Relaxed structures from a DFT study of Ge on Mo's site at the top of the slip by 1/2[1-11] on (110) in Mo (Im-3m)

They can include metastable forms and reference structures, such as a clean host or a free molecule. Learned potentials proposed many of the starting structures, and made any amorphous part.

A guest at one site (GeMo119), relaxed in r2SCAN with the slip held:
120
Lattice="7.2765 -5.1453 0 1.8191 10.2905 0 0.4548 -1.2863 22.4573" pbc="T T T"
Mo 5.456 -3.859 1.027
Mo 1.819 -1.286 1.027
Mo 4.549 -1.288 1.029
Mo 7.276 -1.287 1.026
Mo 0.91 1.287 1.029
Mo 3.638 1.286 1.027
Mo 6.366 1.286 1.03
Mo 2.729 3.859 1.027
Mo 5.458 3.859 1.025
Mo 8.187 3.859 1.028
Mo 1.819 6.432 1.022
Mo 4.548 6.431 1.032
Mo 7.278 -5.146 3.256
Mo 3.639 -2.57 3.258
Mo 6.365 -2.572 3.26
Mo 2.731 -0.002 3.26
Mo 5.457 -0.001 3.257
Mo 8.187 -0.002 3.259
Mo 1.818 2.574 3.256
Mo 4.545 2.572 3.26
Mo 7.276 2.571 3.253
Mo 3.638 5.148 3.254
Mo 6.37 5.144 3.259
Mo 2.727 7.719 3.26
Mo 5.457 -3.86 5.486
Mo 1.823 -1.289 5.486
Mo 4.549 -1.286 5.511
Mo 7.272 -1.284 5.486
Mo 0.91 1.286 5.481
Mo 3.639 1.286 5.486
Mo 6.366 1.289 5.487
Mo 2.729 3.86 5.486
Mo 5.457 3.859 5.489
Mo 8.185 3.858 5.486
Mo 1.819 6.432 5.488
Mo 4.549 6.43 5.487
Mo 7.276 -5.165 7.696
Mo 3.644 -2.581 7.712
Mo 6.383 -2.584 7.73
Mo 2.714 0.013 7.729
Mo 5.453 0.006 7.711
Mo 8.178 0.008 7.709
Mo 1.819 2.591 7.695
Mo 4.554 2.572 7.712
Mo 7.277 2.571 7.712
Mo 3.637 5.147 7.712
Mo 6.36 5.147 7.712
Mo 2.736 7.711 7.71
Mo 5.463 -3.86 9.943
Mo 1.833 -1.331 9.931
Mo 4.548 -1.287 9.917
Mo 7.262 -1.243 9.931
Ge 0.913 1.288 9.877
Mo 3.636 1.283 9.939
Mo 6.387 1.294 9.93
Mo 2.707 3.849 9.928
Mo 5.456 3.862 9.936
Mo 8.205 3.869 9.929
Mo 1.819 6.431 9.947
Mo 4.525 6.426 9.931
Mo 6.848 -3.811 12.27
Mo 2.244 1.244 12.27
Mo 3.183 -1.282 12.351
Mo 5.911 -1.287 12.35
Mo 4.993 1.302 12.353
Mo 7.714 1.275 12.361
Mo 1.385 3.912 12.388
Mo 4.092 3.852 12.357
Mo 6.826 3.859 12.359
Mo 3.201 6.441 12.362
Mo 5.924 6.414 12.352
Mo 2.253 8.952 12.387
Mo 5.016 -2.582 14.556
Mo 7.733 -2.58 14.555
Mo 1.362 0.007 14.557
Mo 4.079 0.01 14.554
Mo 6.813 0.004 14.582
Mo 3.177 2.574 14.564
Mo 5.911 2.575 14.575
Mo 8.643 2.569 14.578
Mo 2.273 5.148 14.577
Mo 5.003 5.143 14.576
Mo 7.738 5.144 14.562
Mo 4.102 7.715 14.579
Mo 6.824 -3.858 16.789
Mo 3.188 -1.285 16.788
Mo 5.906 -1.288 16.786
Mo 2.271 1.287 16.787
Mo 4.998 1.29 16.796
Mo 7.729 1.284 16.798
Mo 1.365 3.857 16.791
Mo 4.093 3.859 16.797
Mo 6.825 3.859 16.797
Mo 3.185 6.433 16.799
Mo 5.916 6.428 16.794
Mo 2.274 9.007 16.791
Mo 5.004 -2.572 19.024
Mo 7.729 -2.573 19.021
Mo 1.366 -0.001 19.023
Mo 4.092 -0.001 19.022
Mo 6.823 -0.002 19.022
Mo 3.182 2.574 19.026
Mo 5.91 2.572 19.024
Mo 8.64 2.572 19.028
Mo 2.274 5.145 19.027
Mo 5.005 5.146 19.027
Mo 7.732 5.145 19.024
Mo 4.092 7.719 19.021
Mo 6.822 -3.858 21.254
Mo 3.184 -1.287 21.254
Mo 5.912 -1.286 21.252
Mo 2.273 1.286 21.252
Mo 5.004 1.286 21.254
Mo 7.73 1.288 21.252
Mo 1.364 3.859 21.255
Mo 4.092 3.858 21.254
Mo 6.821 3.859 21.257
Mo 3.186 6.431 21.256
Mo 5.912 6.433 21.252
Mo 2.274 9.005 21.252

A guest at one site (GeMo119), relaxed in r2SCAN with the slip held:
120
Lattice="7.2765 -5.1453 0 1.8191 10.2905 0 0.4548 -1.2863 22.4573" pbc="T T T"
Mo 5.455 -3.858 1.031
Mo 1.822 -1.287 1.029
Mo 4.547 -1.289 1.028
Mo 7.279 -1.289 1.029
Mo 0.909 1.286 1.029
Mo 3.635 1.287 1.03
Mo 6.365 1.284 1.024
Mo 2.73 3.862 1.022
Mo 5.461 3.858 1.029
Mo 8.186 3.859 1.029
Mo 1.817 6.435 1.031
Mo 4.548 6.434 1.028
Mo 7.277 -5.146 3.25
Mo 3.638 -2.572 3.278
Mo 6.364 -2.572 3.254
Mo 2.73 -0.002 3.253
Mo 5.46 0.002 3.256
Mo 8.185 -0.001 3.257
Mo 1.818 2.571 3.26
Mo 4.547 2.573 3.258
Mo 7.277 2.575 3.26
Mo 3.637 5.144 3.255
Mo 6.365 5.147 3.253
Mo 2.731 7.716 3.254
Mo 5.473 -3.869 5.507
Mo 1.804 -1.277 5.508
Mo 4.548 -1.285 5.482
Mo 7.272 -1.278 5.483
Mo 0.918 1.297 5.46
Mo 3.647 1.283 5.483
Mo 6.363 1.282 5.484
Mo 8.178 3.848 5.462
Mo 2.733 3.864 5.483
Mo 5.448 3.863 5.483
Mo 1.824 6.423 5.482
Mo 4.547 6.431 5.483
Ge 7.278 -5.144 7.705
Mo 3.638 -2.574 7.705
Mo 6.353 -2.541 7.703
Mo 2.753 0.001 7.705
Mo 5.465 0.009 7.709
Mo 8.187 0 7.709
Mo 1.805 2.564 7.699
Mo 4.548 2.573 7.706
Mo 7.29 2.582 7.698
Mo 3.63 5.135 7.711
Mo 6.344 5.144 7.704
Mo 2.741 7.687 7.704
Mo 5.469 -3.899 9.881
Mo 4.537 -1.298 9.939
Mo 7.266 -1.28 9.924
Mo 1.804 -1.25 9.881
Mo 0.902 1.325 9.947
Mo 3.646 1.282 9.922
Mo 6.36 1.29 9.929
Mo 8.198 3.831 9.949
Mo 2.738 3.857 9.933
Mo 5.449 3.858 9.925
Mo 1.827 6.425 9.924
Mo 4.559 6.441 9.94
Mo 6.825 -3.862 12.348
Mo 3.162 -1.297 12.333
Mo 1.361 3.852 12.349
Mo 5.936 6.448 12.335
Mo 5.916 -1.273 12.358
Mo 2.272 1.29 12.354
Mo 4.998 1.278 12.353
Mo 7.733 1.289 12.351
Mo 4.099 3.869 12.357
Mo 6.825 3.854 12.352
Mo 3.179 6.42 12.356
Mo 2.268 9.004 12.354
Mo 5 -2.572 14.567
Mo 7.731 -2.573 14.573
Mo 1.367 -0.003 14.569
Mo 4.092 0.001 14.575
Mo 6.824 0.002 14.574
Mo 3.183 2.571 14.573
Mo 5.913 2.574 14.575
Mo 8.644 2.574 14.573
Mo 2.272 5.144 14.576
Mo 5.001 5.143 14.573
Mo 7.728 5.15 14.572
Mo 4.096 7.715 14.57
Mo 6.821 -3.86 16.793
Mo 3.183 -1.287 16.793
Mo 5.913 -1.286 16.797
Mo 2.274 1.287 16.797
Mo 5.002 1.286 16.796
Mo 7.731 1.286 16.798
Mo 1.365 3.857 16.796
Mo 4.095 3.859 16.797
Mo 6.821 3.858 16.793
Mo 3.183 6.432 16.794
Mo 5.912 6.434 16.796
Mo 2.275 9.005 16.796
Mo 5.002 -2.573 19.025
Mo 7.731 -2.571 19.029
Mo 1.364 -0.002 19.026
Mo 4.095 0.001 19.027
Mo 6.822 0 19.024
Mo 3.183 2.571 19.026
Mo 5.912 2.574 19.03
Mo 8.639 2.572 19.026
Mo 2.275 5.144 19.029
Mo 5.002 5.144 19.024
Mo 7.732 5.147 19.027
Mo 4.093 7.718 19.027
Mo 1.363 3.858 21.249
Mo 6.821 -3.861 21.255
Mo 3.183 -1.287 21.255
Mo 5.913 -1.286 21.259
Mo 2.275 1.287 21.255
Mo 5.003 1.285 21.25
Mo 7.733 1.287 21.255
Mo 4.093 3.86 21.259
Mo 6.821 3.859 21.255
Mo 3.183 6.431 21.254
Mo 5.913 6.433 21.256
Mo 2.274 9.006 21.256

A guest at one site (GeMo119), relaxed in r2SCAN with the slip held:
120
Lattice="7.2765 -5.1453 0 1.8191 10.2905 0 0.4548 -1.2863 22.4573" pbc="T T T"
Mo 5.454 -3.858 1.024
Mo 1.822 -1.287 1.025
Mo 7.273 -1.286 1.026
Mo 0.911 1.286 1.021
Mo 3.641 1.285 1.024
Mo 6.37 1.288 1.028
Mo 2.727 3.856 1.031
Mo 5.457 3.859 1.027
Mo 8.188 3.862 1.032
Mo 1.818 6.432 1.029
Mo 4.547 6.43 1.029
Mo 4.547 -1.286 1.051
Mo 7.266 -5.158 3.231
Mo 1.828 2.585 3.232
Mo 3.637 -2.573 3.251
Mo 6.388 -2.586 3.276
Mo 2.71 0.012 3.276
Mo 5.459 0 3.251
Mo 8.182 0.007 3.256
Mo 4.557 2.57 3.254
Mo 7.27 2.568 3.255
Mo 6.358 5.148 3.255
Mo 3.643 5.151 3.255
Mo 2.734 7.711 3.256
Mo 5.428 -3.857 5.481
Mo 1.83 -1.309 5.482
Mo 4.549 -1.286 5.483
Mo 7.266 -1.263 5.484
Ge 0.91 1.286 5.48
Mo 3.667 1.285 5.48
Mo 6.375 1.296 5.481
Mo 2.718 3.843 5.482
Mo 5.456 3.859 5.486
Mo 8.197 3.874 5.483
Mo 1.819 6.432 5.481
Mo 4.54 6.422 5.482
Mo 7.268 -5.152 7.728
Mo 3.636 -2.573 7.705
Mo 6.39 -2.593 7.679
Mo 2.708 0.02 7.68
Mo 5.459 0.001 7.705
Mo 8.179 0.007 7.702
Mo 1.828 2.58 7.73
Mo 4.559 2.569 7.704
Mo 7.275 2.568 7.703
Mo 3.639 5.15 7.704
Mo 6.355 5.15 7.703
Mo 2.736 7.71 7.702
Mo 5.453 -3.854 9.938
Mo 1.825 -1.282 9.924
Mo 4.549 -1.289 9.881
Mo 7.27 -1.29 9.925
Mo 0.911 1.283 9.941
Mo 3.645 1.278 9.938
Mo 6.367 1.283 9.927
Mo 2.729 3.859 9.909
Mo 5.456 3.861 9.918
Mo 8.184 3.863 9.907
Mo 1.818 6.433 9.925
Mo 4.548 6.435 9.927
Mo 3.19 -1.282 12.347
Mo 5.902 -1.29 12.345
Mo 1.362 3.861 12.343
Mo 4.093 3.852 12.344
Mo 6.827 3.863 12.345
Mo 2.277 9.003 12.343
Mo 6.819 -3.857 12.363
Mo 2.275 1.29 12.359
Mo 5.005 1.295 12.365
Mo 7.731 1.281 12.355
Mo 3.184 6.433 12.356
Mo 5.909 6.422 12.363
Mo 5.001 -2.57 14.575
Mo 7.73 -2.573 14.572
Mo 1.365 0 14.575
Mo 4.093 -0.001 14.573
Mo 6.823 -0.003 14.575
Mo 3.182 2.576 14.578
Mo 5.913 2.573 14.573
Mo 8.639 2.573 14.575
Mo 2.275 5.144 14.573
Mo 5.004 5.145 14.576
Mo 7.733 5.144 14.573
Mo 4.092 7.72 14.571
Mo 6.822 -3.858 16.797
Mo 3.183 -1.286 16.798
Mo 5.912 -1.286 16.795
Mo 2.273 1.286 16.797
Mo 5.005 1.286 16.798
Mo 7.733 1.287 16.794
Mo 1.364 3.86 16.799
Mo 4.093 3.857 16.794
Mo 6.821 3.86 16.8
Mo 3.184 6.431 16.798
Mo 5.911 6.431 16.795
Mo 2.274 9.004 16.796
Mo 5.003 -2.572 19.03
Mo 7.732 -2.572 19.028
Mo 1.364 0 19.03
Mo 4.093 -0.001 19.028
Mo 6.822 0 19.032
Mo 3.184 2.572 19.028
Mo 5.912 2.573 19.022
Mo 8.641 2.573 19.028
Mo 2.274 5.146 19.021
Mo 5.002 5.146 19.032
Mo 7.731 5.145 19.027
Mo 4.093 7.718 19.028
Mo 7.73 1.284 21.25
Mo 6.821 -3.858 21.259
Mo 3.186 -1.287 21.258
Mo 5.911 -1.29 21.255
Mo 2.274 1.287 21.258
Mo 5 1.287 21.259
Mo 1.366 3.857 21.259
Mo 4.094 3.861 21.251
Mo 6.825 3.859 21.258
Mo 3.182 6.434 21.26
Mo 5.912 6.435 21.255
Mo 2.273 9.004 21.258

A guest at one site (GeMo119), relaxed in r2SCAN with the slip held:
120
Lattice="7.2765 -5.1453 0 1.8191 10.2905 0 0.4548 -1.2863 22.4573" pbc="T T T"
Mo 5.476 -3.873 1.049
Mo 1.801 -1.273 1.05
Mo 4.549 -1.286 1.025
Mo 7.271 -1.28 1.028
Mo 0.919 1.299 1.004
Mo 3.646 1.284 1.026
Mo 6.362 1.282 1.026
Mo 8.178 3.847 1.005
Mo 2.734 3.864 1.026
Mo 5.449 3.861 1.027
Mo 1.824 6.424 1.027
Mo 4.547 6.432 1.024
Ge 7.276 -5.145 3.258
Mo 3.638 -2.573 3.254
Mo 6.358 -2.55 3.254
Mo 2.757 -0.002 3.251
Mo 5.464 0.01 3.254
Mo 8.186 0 3.252
Mo 1.809 2.557 3.253
Mo 4.548 2.573 3.254
Mo 7.287 2.588 3.253
Mo 3.631 5.135 3.254
Mo 6.339 5.148 3.25
Mo 2.739 7.695 3.254
Mo 5.477 -3.871 5.46
Mo 1.8 -1.274 5.459
Mo 4.55 -1.287 5.483
Mo 7.271 -1.279 5.48
Mo 0.92 1.299 5.503
Mo 3.646 1.284 5.481
Mo 6.363 1.281 5.481
Mo 8.175 3.847 5.502
Mo 2.733 3.865 5.481
Mo 5.45 3.861 5.482
Mo 1.824 6.425 5.48
Mo 4.546 6.431 5.484
Mo 7.277 -5.145 7.708
Mo 3.639 -2.573 7.678
Mo 6.366 -2.572 7.706
Mo 2.733 -0.002 7.706
Mo 5.457 0.001 7.701
Mo 8.185 0.001 7.703
Mo 1.818 2.572 7.698
Mo 4.548 2.573 7.704
Mo 7.278 2.573 7.698
Mo 3.637 5.144 7.701
Mo 6.364 5.148 7.705
Mo 2.731 7.717 7.705
Mo 5.455 -3.857 9.918
Mo 1.821 -1.292 9.916
Mo 4.549 -1.292 9.926
Mo 7.278 -1.286 9.918
Mo 0.908 1.289 9.92
Mo 3.631 1.29 9.919
Mo 6.364 1.289 9.936
Mo 2.731 3.861 9.933
Mo 5.463 3.855 9.918
Mo 8.189 3.855 9.919
Mo 1.818 6.433 9.919
Mo 4.548 6.435 9.925
Mo 6.824 -3.861 12.35
Mo 3.18 -1.288 12.35
Mo 6.817 3.861 12.349
Mo 3.181 6.429 12.349
Mo 5.914 -1.284 12.352
Mo 2.28 1.284 12.355
Mo 5.006 1.277 12.356
Mo 7.734 1.288 12.364
Mo 1.364 3.853 12.358
Mo 4.091 3.865 12.358
Mo 5.913 6.437 12.352
Mo 2.271 9.009 12.352
Mo 5.003 -2.573 14.572
Mo 7.732 -2.572 14.578
Mo 1.364 -0.002 14.574
Mo 4.094 0 14.577
Mo 6.823 0 14.573
Mo 3.184 2.571 14.574
Mo 5.91 2.575 14.58
Mo 8.639 2.573 14.573
Mo 2.275 5.145 14.58
Mo 5.003 5.145 14.573
Mo 7.731 5.147 14.575
Mo 4.092 7.717 14.575
Mo 6.821 -3.86 16.797
Mo 3.183 -1.287 16.798
Mo 5.913 -1.286 16.803
Mo 2.274 1.287 16.798
Mo 5.003 1.284 16.792
Mo 7.732 1.288 16.799
Mo 1.365 3.857 16.791
Mo 4.093 3.86 16.803
Mo 6.821 3.859 16.797
Mo 3.183 6.432 16.797
Mo 5.912 6.433 16.8
Mo 2.274 9.005 16.799
Mo 5.001 -2.576 19.027
Mo 7.733 -2.575 19.032
Mo 1.364 -0.001 19.03
Mo 4.09 0.001 19.032
Mo 6.82 -0.002 19.024
Mo 3.185 2.575 19.023
Mo 5.915 2.573 19.032
Mo 8.641 2.573 19.03
Mo 2.273 5.149 19.032
Mo 5.003 5.147 19.028
Mo 7.73 5.146 19.031
Mo 4.096 7.717 19.031
Mo 2.274 9.005 21.25
Mo 6.818 -3.858 21.254
Mo 3.186 -1.289 21.253
Mo 5.914 -1.284 21.258
Mo 2.273 1.285 21.26
Mo 5.002 1.286 21.257
Mo 7.733 1.288 21.26
Mo 1.364 3.859 21.257
Mo 4.091 3.858 21.258
Mo 6.819 3.861 21.253
Mo 3.186 6.43 21.254
Mo 5.912 6.431 21.28

A guest at one site (GeMo119), relaxed in r2SCAN with the slip held:
120
Lattice="7.2765 -5.1453 0 1.8191 10.2905 0 0.4548 -1.2863 22.4573" pbc="T T T"
Mo 5.43 -3.858 1.025
Mo 1.829 -1.311 1.025
Mo 4.548 -1.286 1.026
Mo 7.265 -1.26 1.027
Ge 0.91 1.288 1.021
Mo 3.666 1.285 1.024
Mo 6.373 1.296 1.025
Mo 2.718 3.844 1.026
Mo 5.456 3.859 1.026
Mo 8.198 3.873 1.026
Mo 1.819 6.431 1.025
Mo 4.542 6.422 1.025
Mo 6.387 -2.585 3.23
Mo 2.708 0.012 3.229
Mo 7.266 -5.157 3.273
Mo 3.638 -2.573 3.254
Mo 5.458 0 3.254
Mo 8.181 0.007 3.251
Mo 1.829 2.585 3.272
Mo 4.556 2.57 3.251
Mo 7.273 2.567 3.252
Mo 6.359 5.147 3.252
Mo 3.642 5.151 3.252
Mo 2.734 7.71 3.25
Mo 5.456 -3.857 5.484
Mo 1.821 -1.287 5.483
Mo 4.547 -1.286 5.458
Mo 7.275 -1.284 5.483
Mo 0.909 1.286 5.486
Mo 3.64 1.284 5.483
Mo 6.368 1.289 5.48
Mo 2.726 3.857 5.477
Mo 5.458 3.859 5.48
Mo 8.189 3.86 5.476
Mo 1.819 6.432 5.48
Mo 4.547 6.428 5.479
Mo 7.277 -5.146 7.701
Mo 3.639 -2.569 7.703
Mo 6.365 -2.572 7.7
Mo 2.73 0 7.699
Mo 5.456 -0.002 7.703
Mo 8.187 -0.004 7.698
Mo 1.819 2.573 7.703
Mo 4.544 2.575 7.698
Mo 7.275 2.571 7.709
Mo 3.64 5.148 7.71
Mo 6.372 5.144 7.698
Mo 2.727 7.718 7.699
Mo 5.458 -3.858 9.92
Mo 1.819 -1.287 9.923
Mo 4.547 -1.287 9.919
Mo 7.278 -1.281 9.924
Mo 0.908 1.284 9.922
Mo 3.639 1.287 9.924
Mo 6.365 1.289 9.915
Mo 2.727 3.855 9.926
Mo 5.459 3.862 9.934
Mo 8.186 3.857 9.926
Mo 1.819 6.434 9.934
Mo 4.55 6.426 9.917
Mo 5.91 6.43 12.349
Mo 6.822 -3.858 12.354
Mo 3.184 -1.286 12.354
Mo 5.913 -1.289 12.351
Mo 2.274 1.289 12.354
Mo 5.005 1.286 12.354
Mo 7.734 1.283 12.354
Mo 1.364 3.859 12.361
Mo 4.091 3.859 12.355
Mo 6.822 3.859 12.363
Mo 3.183 6.434 12.362
Mo 2.273 9.006 12.355
Mo 5.003 -2.573 14.579
Mo 7.731 -2.573 14.577
Mo 1.364 0 14.578
Mo 4.093 0 14.575
Mo 6.821 0.001 14.58
Mo 3.183 2.572 14.577
Mo 5.913 2.572 14.571
Mo 8.641 2.573 14.579
Mo 2.275 5.146 14.571
Mo 5.003 5.145 14.582
Mo 7.73 5.145 14.576
Mo 4.094 7.718 14.575
Mo 6.82 -3.859 16.802
Mo 3.186 -1.287 16.801
Mo 5.91 -1.288 16.798
Mo 2.274 1.286 16.8
Mo 5 1.287 16.802
Mo 7.73 1.283 16.793
Mo 1.364 3.856 16.802
Mo 4.094 3.861 16.794
Mo 6.824 3.858 16.802
Mo 3.183 6.434 16.803
Mo 5.913 6.434 16.798
Mo 2.274 9.005 16.8
Mo 7.728 -2.57 19.027
Mo 1.365 0 19.023
Mo 4.095 -0.003 19.025
Mo 6.824 0.003 19.03
Mo 3.18 2.57 19.031
Mo 5.912 2.573 19.028
Mo 8.644 2.576 19.033
Mo 2.273 5.145 19.03
Mo 5.001 5.143 19.031
Mo 7.729 5.148 19.026
Mo 4.095 7.715 19.027
Mo 5.003 -2.573 19.052
Mo 2.283 1.3 21.233
Mo 2.263 8.99 21.233
Mo 6.841 -3.872 21.278
Mo 3.166 -1.274 21.276
Mo 5.913 -1.286 21.253
Mo 5.01 1.285 21.255
Mo 7.726 1.281 21.256
Mo 1.36 3.866 21.256
Mo 4.098 3.865 21.255
Mo 6.814 3.861 21.256
Mo 3.189 6.425 21.256
Mo 5.911 6.431 21.253
